Relaxed surfaces of Sc4TaN5 (I4/m)

Miller indices refer to the conventional cell with roughly a = 7.0 Å, c = 4.5 Å. A slab's termination, or an adsorbate's site, needn't be the most stable one. Unless it was free, the lattice is the bulk crystal's, which may come from another functional.

A (001) slab (25 N, 20 Sc and 5 Ta atoms), relaxed in r2SCAN:
50
Lattice="7.0465 0 0 0 7.0465 0 0 0 23.7996" pbc="T T F"
N 5.025 0.68 7.444
N 0.68 2.021 7.444
N 6.367 5.025 7.444
N 2.021 6.367 7.444
Sc 2.812 1.411 7.502
Sc 5.635 2.812 7.502
N 3.523 3.523 7.517
Sc 1.411 4.234 7.502
Sc 4.234 5.635 7.502
Ta 0 0 7.672
N 0 0 9.65
N 2.829 1.451 9.634
N 5.595 2.829 9.634
N 1.451 4.217 9.634
N 4.217 5.595 9.634
Sc 4.913 0.697 9.719
Sc 0.697 2.133 9.719
Ta 3.523 3.523 9.731
Sc 6.35 4.913 9.719
Sc 2.133 6.35 9.719
Ta 0 0 11.9
N 4.965 0.698 11.9
Sc 2.843 1.419 11.9
N 0.698 2.081 11.9
Sc 5.628 2.843 11.9
N 3.523 3.523 11.9
Sc 1.419 4.204 11.9
N 6.349 4.965 11.9
Sc 4.204 5.628 11.9
N 2.081 6.349 11.9
N 0 0 14.15
Sc 4.913 0.697 14.08
Sc 0.697 2.133 14.08
Ta 3.523 3.523 14.069
Sc 6.35 4.913 14.08
Sc 2.133 6.35 14.08
N 2.829 1.451 14.166
N 5.595 2.829 14.166
N 1.451 4.217 14.166
N 4.217 5.595 14.166
Ta 0 0 16.128
Sc 2.812 1.411 16.297
Sc 5.635 2.812 16.297
N 3.523 3.523 16.283
Sc 1.411 4.234 16.297
Sc 4.234 5.635 16.297
N 5.025 0.68 16.356
N 0.68 2.021 16.356
N 6.367 5.025 16.356
N 2.021 6.367 16.356

A (310) slab (25 N, 20 Sc and 5 Ta atoms), relaxed in r2SCAN:
50
Lattice="4.4498 0 0 2.2249 11.1416 0 0 0 23.9272" pbc="T T F"
N 4.45 0.122 7.48
N 2.225 2.226 7.542
N 4.45 4.324 7.489
N 2.225 6.682 7.482
Sc 4.45 6.688 7.534
Sc 2.225 0.011 7.563
Sc 2.225 4.45 7.585
Sc 2.225 8.901 7.557
N 4.45 8.92 7.567
Ta 4.45 2.225 7.701
N 4.45 2.231 9.687
Sc 2.225 6.691 9.735
N 4.45 6.73 9.689
N 2.225 8.91 9.699
Ta 4.45 8.91 9.746
N 4.45 11.091 9.705
Sc 2.225 2.212 9.773
N 2.225 4.452 9.755
Sc 4.45 4.503 9.777
Sc 2.225 11.106 9.802
N 2.225 6.634 11.943
Sc 2.225 8.896 11.946
N 4.45 8.92 11.92
Sc 2.225 0.017 11.982
Sc 4.45 2.231 11.959
N 2.225 2.279 11.984
Ta 2.225 4.457 11.964
N 4.45 4.457 11.964
Sc 4.45 6.682 11.968
N 2.225 11.135 12.008
Sc 4.45 8.949 14.125
N 2.225 0.003 14.228
Ta 4.45 0.003 14.182
Sc 2.225 2.222 14.192
N 4.45 2.183 14.238
Sc 4.45 4.411 14.15
N 2.225 4.461 14.172
Sc 2.225 6.701 14.154
N 4.45 6.682 14.24
N 2.225 8.964 14.222
Ta 4.45 6.688 16.226
Sc 2.225 4.463 16.342
Sc 2.225 0.012 16.37
N 2.225 2.231 16.445
Sc 4.45 2.225 16.393
N 4.45 4.589 16.438
N 2.225 6.687 16.385
N 4.45 8.792 16.447
Sc 2.225 8.903 16.364
N 2.225 11.135 16.361
